Relaxed structures: P-3m1 SrMg2Sb2(0001) on I4/mmm Ca4P2O(110)

5 cells of SrMg2Sb2(0001) on 2 of Ca4P2O(110), with [1-100] along [1-1-1]; the film is strained by +3.2% and −4.2% in the plane and +0.5% along its normal. The learned potential PET-MAD placed the film on the substrate, for up to three pairs of terminations. DFT then relaxed up to 6 Å on each side of the interface, with the rest of the substrate held and the rest of the film rigid, and the same atoms of each slab alone.

The interface (48 Ca, 30 Mg, 12 O, 24 P, 30 Sb and 15 Sr atoms), relaxed in r2SCAN+rVV10:
159
Lattice="3.1699 7.5041 0 -9.5097 7.5041 0 0 0 56" pbc="T T F"
Ca -8.337 7.503 7.548
Ca -1.997 7.503 7.548
O -6.477 7.495 8.747
O -0.137 7.495 8.747
P 0.123 2.134 9.001
P -3.046 5.366 9.007
P -3.047 9.638 9.001
P -6.216 12.87 9.007
Ca -3.102 2.547 9.061
Ca -6.265 4.957 9.062
Ca 0.074 4.957 9.062
Ca -6.272 10.051 9.061
Ca -4.618 7.503 10.172
Ca 1.722 7.503 10.172
Ca -7.806 7.5 10.564
Ca -1.466 7.5 10.564
Ca -0.019 2.568 12.032
Ca -3.19 4.932 12.034
P -6.295 5.453 12.034
P 0.045 5.453 12.034
O -3.181 7.505 11.99
O 3.159 7.505 11.99
P -6.296 9.553 12.03
P 0.044 9.553 12.03
Ca -3.189 10.072 12.032
Ca -6.36 12.437 12.034
Ca -7.925 7.504 13.572
Ca -4.755 7.504 13.572
Ca -1.585 7.504 13.572
Ca 1.585 7.504 13.572
P 0 2.041 15.157
Ca -3.17 2.6 15.157
Ca 0 4.904 15.157
P -3.17 5.463 15.157
O -6.34 7.504 15.157
O 0 7.504 15.157
P -3.17 9.545 15.157
Ca -6.34 10.104 15.157
Ca -3.17 12.408 15.157
P -6.34 12.967 15.157
Ca -7.925 7.504 16.742
Ca -4.755 7.504 16.742
Ca -1.585 7.504 16.742
Ca 1.585 7.504 16.742
O 0 0 18.327
Ca 0 2.6 18.327
Ca -3.17 4.904 18.327
P -6.34 5.463 18.327
P 0 5.463 18.327
O -3.17 7.504 18.327
P -6.34 9.545 18.327
P 0 9.545 18.327
Ca -3.17 10.104 18.327
Ca -6.34 12.408 18.327
Ca -7.925 7.504 19.912
Ca -4.755 7.504 19.912
Ca -1.585 7.504 19.912
Ca 1.585 7.504 19.912
P 0.003 2.058 21.39
Ca -0.006 4.94 21.426
Ca -6.314 10.114 21.381
Ca -3.166 12.397 21.435
P -6.318 13.001 21.378
Ca -3.209 2.582 21.479
P -3.193 5.462 21.527
O -6.311 7.489 21.489
O -0.015 7.486 21.52
P -3.181 9.505 21.53
Ca -7.924 7.596 22.977
Ca 1.646 7.577 23.006
Ca -4.802 7.451 23.18
Ca -1.49 7.408 23.336
Ca -6.207 12.543 24.232
Ca 0.026 2.616 24.4
P 0.318 5.424 24.424
P -6.445 9.717 24.351
Ca -3.546 4.9 24.538
P -6.48 5.295 24.477
P 0.155 9.612 24.462
Ca -3.352 9.879 24.48
O -9.372 7.587 24.647
O -3.216 7.387 24.796
Ca -7.429 7.627 26.149
Ca 1.709 7.445 26.176
Mg -6.842 10.723 26.75
Mg -0.469 5.104 26.75
Mg -3.188 7.307 26.769
Mg -3.049 2.447 26.974
Mg -3.625 11.881 27.023
Sb 0.003 2.587 27.802
Sb -4.145 4.763 27.934
Sb -4.832 9.19 27.97
Sb -5.894 13.223 27.978
Sb -0.665 7.471 28.219
Sr -6.035 6.563 30.028
Sr -1.64 4.936 30.144
Sr 2.12 7.898 30.092
Sr -2.286 9.57 30.075
Sr -6.728 10.922 30.178
Sb -2.735 2.479 32.132
Sb 1.069 5.481 32.132
Sb -3.369 6.982 32.132
Sb -7.807 8.482 32.132
Sb -4.003 11.484 32.132
Mg -0.033 2.999 33.041
Mg -4.471 4.5 33.041
Mg -0.667 7.501 33.041
Mg -5.105 9.002 33.041
Mg -5.739 13.505 33.041
Mg -2.699 2.459 35.034
Mg 1.105 5.46 35.034
Mg -3.333 6.961 35.034
Mg -7.771 8.462 35.034
Mg -3.967 11.464 35.034
Sb 0.005 2.979 35.943
Sb -4.433 4.48 35.943
Sb -0.629 7.482 35.943
Sb -5.067 8.982 35.943
Sb -5.701 13.485 35.943
Sr -1.682 4.981 37.972
Sr -6.12 6.482 37.972
Sr 2.122 7.983 37.972
Sr -2.316 9.483 37.972
Sr -6.754 10.984 37.972
Sb -2.735 2.479 40
Sb 1.069 5.481 40
Sb -3.369 6.982 40
Sb -7.807 8.482 40
Sb -4.003 11.484 40
Mg -0.033 2.999 40.909
Mg -4.471 4.5 40.909
Mg -0.667 7.501 40.909
Mg -5.105 9.002 40.909
Mg -5.739 13.505 40.909
Mg -2.699 2.459 42.902
Mg 1.105 5.46 42.902
Mg -3.333 6.961 42.902
Mg -7.771 8.462 42.902
Mg -3.967 11.464 42.902
Sb 0.005 2.979 43.81
Sb -4.433 4.48 43.81
Sb -0.629 7.482 43.81
Sb -5.067 8.982 43.81
Sb -5.701 13.485 43.81
Sr -1.715 4.994 45.815
Sr -6.153 6.495 45.815
Sr 2.089 7.996 45.815
Sr -2.349 9.497 45.815
Sr -6.787 10.998 45.815
Sb -2.757 2.493 47.939
Sb 1.047 5.495 47.939
Sb -3.391 6.995 47.939
Sb -7.829 8.496 47.939
Sb -4.025 11.498 47.939
Mg -0.061 3.015 48.511
Mg -4.499 4.515 48.511
Mg -0.695 7.517 48.511
Mg -5.133 9.018 48.511
Mg -5.767 13.52 48.511

The strained slab of P-3m1 SrMg2Sb2(0001) alone (30 Mg, 30 Sb and 15 Sr atoms), relaxed in r2SCAN+rVV10:
75
Lattice="3.1699 7.5041 0 -9.5097 7.5041 0 0 0 34.56" pbc="T T F"
Mg -2.676 2.442 6.741
Mg 1.128 5.442 6.742
Mg -3.31 6.944 6.741
Mg -7.747 8.443 6.742
Mg -3.944 11.446 6.74
Sb 0.019 2.964 7.315
Sb -4.419 4.465 7.315
Sb -0.615 7.467 7.316
Sb -5.053 8.968 7.314
Sb -5.687 13.47 7.317
Sr -1.655 4.961 9.438
Sr -6.095 6.461 9.436
Sr 2.149 7.963 9.438
Sr -2.29 9.463 9.436
Sr -6.726 10.964 9.438
Sb -2.744 2.476 11.441
Sb 1.06 5.478 11.441
Sb -3.377 6.979 11.441
Sb -7.815 8.479 11.441
Sb -4.011 11.481 11.441
Mg -0.041 2.996 12.35
Mg -4.479 4.497 12.35
Mg -0.675 7.498 12.35
Mg -5.113 8.999 12.35
Mg -5.747 13.502 12.35
Mg -2.708 2.456 14.343
Mg 1.096 5.457 14.343
Mg -3.342 6.958 14.343
Mg -7.78 8.459 14.343
Mg -3.976 11.461 14.343
Sb -0.004 2.976 15.252
Sb -4.441 4.477 15.252
Sb -0.638 7.479 15.252
Sb -5.075 8.979 15.252
Sb -5.709 13.482 15.252
Sr -1.691 4.978 17.28
Sr -6.128 6.479 17.28
Sr 2.113 7.98 17.28
Sr -2.325 9.48 17.28
Sr -6.762 10.981 17.28
Sb -2.744 2.476 19.308
Sb 1.06 5.478 19.308
Sb -3.377 6.979 19.308
Sb -7.815 8.479 19.308
Sb -4.011 11.481 19.308
Mg -0.041 2.996 20.217
Mg -4.479 4.497 20.217
Mg -0.675 7.498 20.217
Mg -5.113 8.999 20.217
Mg -5.747 13.502 20.217
Mg -2.708 2.456 22.21
Mg 1.096 5.457 22.21
Mg -3.342 6.958 22.21
Mg -7.78 8.459 22.21
Mg -3.976 11.461 22.21
Sb -0.004 2.976 23.119
Sb -4.441 4.477 23.119
Sb -0.638 7.479 23.119
Sb -5.075 8.979 23.119
Sb -5.709 13.482 23.119
Sr -1.723 4.991 25.123
Sr -6.161 6.492 25.123
Sr 2.081 7.993 25.123
Sr -2.357 9.494 25.123
Sr -6.795 10.995 25.123
Sb -2.765 2.49 27.248
Sb 1.039 5.491 27.248
Sb -3.399 6.992 27.248
Sb -7.837 8.493 27.248
Sb -4.033 11.495 27.248
Mg -0.07 3.012 27.82
Mg -4.508 4.512 27.82
Mg -0.704 7.514 27.82
Mg -5.142 9.015 27.82
Mg -5.776 13.517 27.82
